Relaxed crystal structures

NbMo3Co4Si4 (Cm), relaxed in r2SCAN:
{"group": "Cm", "cell": {"a": 8.083, "b": 4.732, "c": 7.654, "beta": 89.98}, "sites": [["Nb", "2a", 0.333, 0, 0.063], ["Mo", "2a", 0.3313, 0, 0.4355], ["Mo", "2a", 0.6686, 0, 0.5616], ["Mo", "2a", 0.6708, 0, 0.9255], ["Si", "2a", -0.0014, 0, -0.005], ["Si", "2a", -0.0003, 0, 0.4946], ["Si", "2a", 0.8115, 0, 0.247], ["Si", "2a", 0.1838, 0, 0.7444], ["Co", "4b", 0.0727, 0.2513, 0.2459], ["Co", "4b", 0.9235, 0.2511, 0.7441]]}

Nb6Co3NiSi2 (R-3m), relaxed in r2SCAN:
{"group": "R-3m", "cell": {"a": 7.852, "c": 19.443}, "sites": [["Nb", "18h", 0.1348, -0.1348, 0.1921], ["Nb", "18h", -0.1341, 0.1341, 0.0581], ["Co", "18h", -0.1084, 0.1084, 0.4017], ["Ni", "6c", 0, 0, 0.2942], ["Si", "3b", 0, 0, 0.5], ["Si", "9e", 0.5, 0, 0]]}

Nb3MoCo2Ni2Si4 (Pm), relaxed in r2SCAN:
{"group": "Pm", "cell": {"a": 6.178, "b": 3.633, "c": 7.02, "beta": 90.47}, "sites": [["Mo", "1a", 0.025, 0, 0.678], ["Nb", "1b", 0.4778, 0.5, 0.183], ["Nb", "1b", 0.981, 0.5, 0.3344], ["Nb", "1a", 0.522, 0, 0.8308], ["Ni", "1a", 0.1493, 0, 0.0715], ["Co", "1b", 0.3641, 0.5, 0.5697], ["Co", "1b", 0.859, 0.5, 0.9486], ["Ni", "1a", 0.653, 0, 0.4444], ["Si", "1a", 0.78, 0, 0.1258], ["Si", "1b", 0.7315, 0.5, 0.6345], ["Si", "1b", 0.2188, 0.5, 0.8803], ["Si", "1a", 0.2803, 0, 0.3946]]}

Nb2Mo2Co3NiSi4 (P1), relaxed in r2SCAN:
{"group": "P1", "cell": {"a": 4.713, "b": 4.714, "c": 7.729, "alpha": 89.99, "beta": 89.95, "gamma": 60.55}, "sites": [["Nb", "1a", 0.332, 0.332, 0.066], ["Mo", "1a", 0.3284, 0.3269, 0.4389], ["Nb", "1a", 0.6686, 0.6644, 0.5697], ["Mo", "1a", 0.6731, 0.6684, 0.9367], ["Si", "1a", 0.0018, -0.005, -0.0028], ["Si", "1a", 0.0035, -0.0026, 0.5014], ["Si", "1a", 0.8125, 0.813, 0.2511], ["Si", "1a", 0.1873, 0.1831, 0.7508], ["Ni", "1a", 0.8246, 0.3239, 0.2503], ["Co", "1a", 0.3238, 0.8214, 0.25], ["Co", "1a", 0.6748, 0.1732, 0.7498], ["Co", "1a", 0.1767, 0.6717, 0.7495]]}

Mo4FeCo3Si4 (Pm), relaxed in r2SCAN:
{"group": "Pm", "cell": {"a": 4.653, "b": 7.709, "c": 4.698, "beta": 119.98}, "sites": [["Mo", "2c", 0.33, 0.1887, 0.67], ["Mo", "2c", 0.6669, 0.3183, 0.3317], ["Si", "2c", -0.0012, 0.2557, 0.0067], ["Si", "1a", 0.8115, 0, 0.1825], ["Si", "1b", 0.1838, 0.5, 0.8134], ["Fe", "1a", 0.8177, 0, 0.6721], ["Co", "1a", 0.3169, 0, 0.1705], ["Co", "1b", 0.6731, 0.5, 0.8238], ["Co", "1b", 0.1751, 0.5, 0.3296]]}

TiWMo6Co8Si8 (Pm), relaxed in r2SCAN:
{"group": "Pm", "cell": {"a": 8.042, "b": 4.712, "c": 7.615, "beta": 90.11}, "sites": [["Ti", "1a", 0.3356, 0, 0.0674], ["W", "1a", 0.3332, 0, 0.4417], ["Mo", "1a", 0.6697, 0, 0.5665], ["Mo", "1a", 0.674, 0, 0.9301], ["Mo", "1b", 0.8314, 0.5, 0.0663], ["Mo", "1b", 0.8317, 0.5, 0.4336], ["Mo", "1b", 0.1699, 0.5, 0.5655], ["Mo", "1b", 0.1668, 0.5, 0.9332], ["Si", "1a", 0.0001, 0, 0.0012], ["Si", "1a", 0.0002, 0, 0.4994], ["Si", "1a", 0.8121, 0, 0.2501], ["Si", "1a", 0.1848, 0, 0.752], ["Si", "1b", 0.4999, 0.5, 0], ["Si", "1b", 0.5004, 0.5, 0.5003], ["Si", "1b", 0.3133, 0.5, 0.2492], ["Si", "1b", 0.6859, 0.5, 0.7504], ["Co", "2c", 0.0753, 0.2523, 0.25], ["Co", "2c", 0.9249, 0.2517, 0.7493], ["Co", "2c", 0.5713, 0.249, 0.2494], ["Co", "2c", 0.4238, 0.2495, 0.7508]]}

TiMo3Co3NiSi4 (Pm), relaxed in r2SCAN:
{"group": "Pm", "cell": {"a": 8.06, "b": 4.714, "c": 7.644, "beta": 90.13}, "sites": [["Ti", "1a", 0.335, 0, 0.067], ["Mo", "1a", 0.3317, 0, 0.4388], ["Mo", "1a", 0.6692, 0, 0.5598], ["Mo", "1a", 0.6701, 0, 0.9286], ["Ti", "1b", 0.8335, 0.5, 0.0691], ["Mo", "1b", 0.8289, 0.5, 0.436], ["Mo", "1b", 0.1702, 0.5, 0.5618], ["Mo", "1b", 0.1729, 0.5, 0.928], ["Si", "1a", 0.0002, 0, -0.0001], ["Si", "1a", 0.0004, 0, 0.4935], ["Si", "1a", 0.8115, 0, 0.2459], ["Si", "1a", 0.1881, 0, 0.7494], ["Si", "1b", 0.4983, 0.5, -0.0018], ["Si", "1b", 0.499, 0.5, 0.4961], ["Si", "1b", 0.3118, 0.5, 0.246], ["Si", "1b", 0.6832, 0.5, 0.7485], ["Co", "2c", 0.0728, 0.2519, 0.2458], ["Ni", "2c", 0.9241, 0.2504, 0.7479], ["Co", "2c", 0.5717, 0.248, 0.2456], ["Co", "2c", 0.4252, 0.2487, 0.7479]]}

ZrMo3Co3NiSi4 (P1), relaxed in r2SCAN:
{"group": "P1", "cell": {"a": 4.72, "b": 4.722, "c": 7.757, "alpha": 89.96, "beta": 89.88, "gamma": 60.57}, "sites": [["Zr", "1a", 0.333, 0.333, 0.066], ["Mo", "1a", 0.3301, 0.3304, 0.4466], ["Mo", "1a", 0.6707, 0.6666, 0.5659], ["Mo", "1a", 0.6706, 0.6707, 0.9223], ["Si", "1a", 0.0011, -0.006, -0.0046], ["Si", "1a", 0.0013, -0.0025, 0.5002], ["Si", "1a", 0.8084, 0.8107, 0.2547], ["Si", "1a", 0.1838, 0.1807, 0.7466], ["Ni", "1a", 0.8223, 0.3229, 0.2517], ["Co", "1a", 0.3207, 0.8198, 0.2524], ["Co", "1a", 0.6725, 0.1714, 0.746], ["Co", "1a", 0.1733, 0.6709, 0.7459]]}

NbMo3Co4Si4 (P1), relaxed in r2SCAN:
{"group": "P1", "cell": {"a": 4.698, "b": 4.712, "c": 7.614, "alpha": 90.03, "beta": 90.16, "gamma": 60.27}, "sites": [["Nb", "1a", 0.333, 0.333, 0.067], ["Mo", "1a", 0.3353, 0.3311, 0.439], ["Mo", "1a", 0.6643, 0.672, 0.5657], ["Mo", "1a", 0.6649, 0.6739, 0.9309], ["Si", "1a", 0.0148, -0.0007, -0.0008], ["Si", "1a", 0.0213, 0.0016, 0.4989], ["Si", "1a", 0.8154, 0.8115, 0.2518], ["Si", "1a", 0.6311, 0.1901, 0.7475], ["Co", "1a", 0.8222, 0.3239, 0.2508], ["Co", "1a", 0.3276, 0.8239, 0.2494], ["Co", "1a", 0.1488, 0.6773, 0.7473], ["Co", "1a", 0.1522, 0.1775, 0.7499]]}

MoCoSi (Ama2), relaxed in r2SCAN:
{"group": "Ama2", "cell": {"a": 7.561, "b": 8.135, "c": 4.681}, "sites": [["Mo", "8c", 0.0653, 0.1651, 0], ["Co", "4b", 0.25, 0.1602, 0.4824], ["Co", "4b", 0.25, 0.4104, 0.239], ["Si", "4a", 0, 0, 0.5188], ["Si", "4b", 0.25, 0.4045, 0.7221]]}

NbMo3Co4Si4 (Pm), relaxed in r2SCAN:
{"group": "Pm", "cell": {"a": 6.062, "b": 3.615, "c": 6.908, "beta": 89.71}, "sites": [["Nb", "1a", 0.023, 0, 0.675], ["Mo", "1b", 0.4809, 0.5, 0.175], ["Mo", "1b", 0.9767, 0.5, 0.3204], ["Mo", "1a", 0.5243, 0, 0.8196], ["Co", "1a", 0.1445, 0, 0.0584], ["Co", "1b", 0.3535, 0.5, 0.5578], ["Co", "1b", 0.8583, 0.5, 0.9329], ["Co", "1a", 0.6427, 0, 0.4335], ["Si", "1a", 0.7743, 0, 0.1151], ["Si", "1b", 0.7192, 0.5, 0.6152], ["Si", "1b", 0.2339, 0.5, 0.8824], ["Si", "1a", 0.2766, 0, 0.3698]]}

NbMo3Co4Si4 (C2), relaxed in r2SCAN:
{"group": "C2", "cell": {"a": 6.629, "b": 6.632, "c": 6.714, "beta": 89.95}, "sites": [["Nb", "2a", 0, 0.25, 0], ["Mo", "2b", 0, 0.7472, 0.5], ["Mo", "4c", 0.7535, -0.0023, 0.2552], ["Si", "4c", 0.8648, 0.1308, 0.6235], ["Si", "4c", 0.8709, 0.8617, 0.8717], ["Co", "4c", 0.1295, 0.3672, 0.6248], ["Co", "4c", 0.6329, 0.1261, 0.8763]]}

NbMo3Co4Si4 (C2), no spin, relaxed in r2SCAN:
{"group": "C2", "cell": {"a": 6.617, "b": 6.626, "c": 6.69, "beta": 89.86}, "sites": [["Nb", "2a", 0, 0.25, 0], ["Mo", "2b", 0, 0.7474, 0.5], ["Mo", "4c", 0.7527, -0.0018, 0.2572], ["Si", "4c", 0.8633, 0.1317, 0.6226], ["Si", "4c", 0.8714, 0.8611, 0.8702], ["Co", "4c", 0.1283, 0.3671, 0.6271], ["Co", "4c", 0.6358, 0.127, 0.8787]]}
